Relaxed structures: R-3m KLuS2(0001) on P63/mmc WSe2(0001)

6 cells of KLuS2(0001) on 8 of WSe2(0001), with [1-100] along [11-20]; the film is strained by −3.0% and −3.0% in the plane and +2.2% along its normal. The learned potential PET-MAD placed the film on the substrate, for up to three pairs of terminations. DFT then relaxed up to 6 Å on each side of the interface, with the rest of the substrate held and the rest of the film rigid, and the same atoms of each slab alone.

The interface (18 K, 18 Lu, 36 S, 64 Se and 32 W atoms), relaxed in r2SCAN+rVV10:
168
Lattice="6.5986 0 0 0 11.4292 0 0 0 61.44" pbc="T T F"
Se 1.656 0.946 6.885
Se 4.955 0.946 6.885
Se 0.006 3.803 6.885
Se 3.306 3.803 6.885
Se 1.656 6.66 6.885
Se 4.955 6.66 6.885
Se 0.006 9.518 6.885
Se 3.306 9.518 6.885
W 0.004 1.898 8.548
W 3.303 1.898 8.548
W 1.653 4.755 8.548
W 4.953 4.755 8.548
W 0.004 7.613 8.548
W 3.303 7.613 8.548
W 1.653 10.47 8.548
W 4.953 10.47 8.548
Se 1.653 0.945 10.209
Se 4.953 0.945 10.209
Se 0.004 3.803 10.209
Se 3.303 3.803 10.209
Se 1.653 6.66 10.209
Se 4.953 6.66 10.209
Se 0.004 9.517 10.209
Se 3.303 9.517 10.209
Se 0 1.905 13.525
Se 3.299 1.905 13.525
Se 1.65 4.762 13.525
Se 4.949 4.762 13.525
Se 0 7.619 13.525
Se 3.299 7.619 13.525
Se 1.65 10.477 13.525
Se 4.949 10.477 13.525
W 1.65 0.952 15.191
W 4.949 0.952 15.191
W 0 3.81 15.191
W 3.299 3.81 15.191
W 1.65 6.667 15.191
W 4.949 6.667 15.191
W 0 9.524 15.191
W 3.299 9.524 15.191
Se 0 1.905 16.857
Se 3.299 1.905 16.857
Se 1.65 4.762 16.857
Se 4.949 4.762 16.857
Se 0 7.619 16.857
Se 3.299 7.619 16.857
Se 1.65 10.477 16.857
Se 4.949 10.477 16.857
Se 1.65 0.952 20.066
Se 4.949 0.952 20.066
Se 0 3.81 20.066
Se 3.299 3.81 20.066
Se 1.65 6.667 20.066
Se 4.949 6.667 20.066
Se 0 9.524 20.066
Se 3.299 9.524 20.066
W 0 1.905 21.733
W 3.299 1.905 21.733
W 1.65 4.762 21.733
W 4.949 4.762 21.733
W 0 7.619 21.733
W 3.299 7.619 21.733
W 1.65 10.477 21.733
W 4.949 10.477 21.733
Se 1.65 0.952 23.399
Se 4.949 0.952 23.399
Se 0 3.81 23.399
Se 3.299 3.81 23.399
Se 1.65 6.667 23.399
Se 4.949 6.667 23.399
Se 0 9.524 23.399
Se 3.299 9.524 23.399
Se 0.002 1.897 26.629
Se 3.31 1.898 26.623
Se 1.664 4.761 26.634
Se 4.958 4.771 26.623
Se 0.007 7.617 26.647
Se 3.311 7.618 26.642
Se 1.661 10.467 26.647
Se 4.959 10.463 26.638
W 4.948 0.938 28.302
W 1.663 0.959 28.297
W 3.327 3.799 28.294
W 6.594 3.81 28.289
W 1.664 6.67 28.308
W 4.953 6.658 28.316
W 0.002 9.522 28.316
W 3.32 9.516 28.317
Se 6.594 1.907 29.944
Se 1.666 4.741 29.933
Se 3.311 1.904 29.971
Se 4.96 4.753 29.98
Se 0.009 7.609 29.98
Se 3.308 7.613 29.99
Se 1.665 10.489 29.959
Se 4.959 10.477 29.992
K 1.224 1.684 33.013
K 1.055 5.544 33.047
K 1.075 9.288 33.024
S 5.511 1.695 34.961
S 2.221 3.611 34.999
S 5.48 5.51 35.001
S 2.215 7.411 35.007
S 5.487 9.309 34.99
S 2.227 11.205 34.995
Lu 3.332 1.694 36.453
Lu 6.59 3.597 36.459
Lu 3.317 5.507 36.479
Lu 6.587 7.411 36.478
Lu 3.322 9.312 36.475
Lu 6.593 11.221 36.455
S 1.117 1.694 37.96
S 4.404 3.593 37.977
S 1.105 5.501 37.977
S 4.399 7.41 37.992
S 1.109 9.319 37.975
S 4.407 11.225 37.975
K 5.506 1.695 40.171
K 2.207 3.6 40.171
K 5.506 5.505 40.171
K 2.207 7.409 40.171
K 5.506 9.314 40.171
K 2.207 11.219 40.171
S 3.307 1.696 42.381
S 0.008 3.6 42.381
S 3.307 5.505 42.381
S 0.008 7.41 42.381
S 3.307 9.315 42.381
S 0.008 11.22 42.381
Lu 1.108 1.695 43.879
Lu 4.407 3.6 43.879
Lu 1.108 5.505 43.879
Lu 4.407 7.409 43.879
Lu 1.108 9.314 43.879
Lu 4.407 11.219 43.879
S 5.506 1.695 45.377
S 2.207 3.6 45.377
S 5.506 5.505 45.377
S 2.207 7.409 45.377
S 5.506 9.314 45.377
S 2.207 11.219 45.377
K 3.307 1.695 47.584
K 0.008 3.6 47.584
K 3.307 5.505 47.584
K 0.008 7.409 47.584
K 3.307 9.314 47.584
K 0.008 11.219 47.584
S 1.102 1.694 49.742
S 4.411 3.599 49.735
S 1.102 5.504 49.742
S 4.411 7.409 49.735
S 1.102 9.314 49.742
S 4.411 11.219 49.735
Lu 2.219 3.597 51.247
Lu 2.219 7.407 51.247
Lu 2.219 11.217 51.247
Lu 5.491 1.691 51.252
Lu 5.491 5.5 51.252
Lu 5.491 9.31 51.252
S 3.321 1.694 52.748
S 3.321 5.504 52.748
S 3.321 9.313 52.748
S 6.592 3.599 52.755
S 6.592 7.408 52.755
S 6.592 11.218 52.755
K 1.123 1.693 54.669
K 1.123 5.503 54.669
K 1.123 9.312 54.669

The strained slab of R-3m KLuS2(0001) alone (18 K, 18 Lu and 36 S atoms), relaxed in r2SCAN+rVV10:
72
Lattice="6.5986 0 0 0 11.4292 0 0 0 35.84" pbc="T T F"
K 1.103 1.695 7.154
K 1.104 5.506 7.155
K 1.104 9.312 7.155
S 5.492 1.695 9.025
S 2.228 3.6 9.028
S 5.492 5.505 9.025
S 2.228 7.409 9.03
S 5.492 9.314 9.025
S 2.228 11.219 9.028
Lu 3.329 1.695 10.523
Lu 6.591 3.6 10.52
Lu 3.329 5.504 10.524
Lu 6.591 7.409 10.52
Lu 3.329 9.315 10.524
Lu 6.591 11.219 10.52
S 1.116 1.695 12.006
S 4.405 3.6 12.018
S 1.116 5.505 12.007
S 4.405 7.41 12.019
S 1.116 9.315 12.007
S 4.405 11.22 12.019
K 5.511 1.695 14.214
K 2.212 3.6 14.214
K 5.511 5.505 14.214
K 2.212 7.41 14.214
K 5.511 9.315 14.214
K 2.212 11.22 14.214
S 3.312 1.696 16.423
S 0.012 3.601 16.423
S 3.312 5.506 16.423
S 0.012 7.411 16.423
S 3.312 9.316 16.423
S 0.012 11.22 16.423
Lu 1.113 1.695 17.921
Lu 4.412 3.6 17.921
Lu 1.113 5.505 17.921
Lu 4.412 7.41 17.921
Lu 1.113 9.315 17.921
Lu 4.412 11.22 17.921
S 5.511 1.695 19.419
S 2.212 3.6 19.419
S 5.511 5.505 19.419
S 2.212 7.41 19.419
S 5.511 9.315 19.419
S 2.212 11.22 19.419
K 3.312 1.695 21.626
K 0.012 3.6 21.626
K 3.312 5.505 21.626
K 0.012 7.41 21.626
K 3.312 9.315 21.626
K 0.012 11.22 21.626
S 1.107 1.695 23.784
S 4.416 3.6 23.777
S 1.107 5.505 23.784
S 4.416 7.409 23.777
S 1.107 9.314 23.784
S 4.416 11.219 23.777
Lu 5.495 1.691 25.294
Lu 2.224 3.598 25.29
Lu 5.495 5.501 25.294
Lu 2.224 7.407 25.29
Lu 5.495 9.31 25.294
Lu 2.224 11.217 25.29
S 3.326 1.694 26.79
S 6.597 3.599 26.797
S 3.326 5.504 26.79
S 6.597 7.409 26.797
S 3.326 9.314 26.79
S 6.597 11.218 26.797
K 1.128 1.693 28.711
K 1.128 5.503 28.711
K 1.128 9.313 28.711
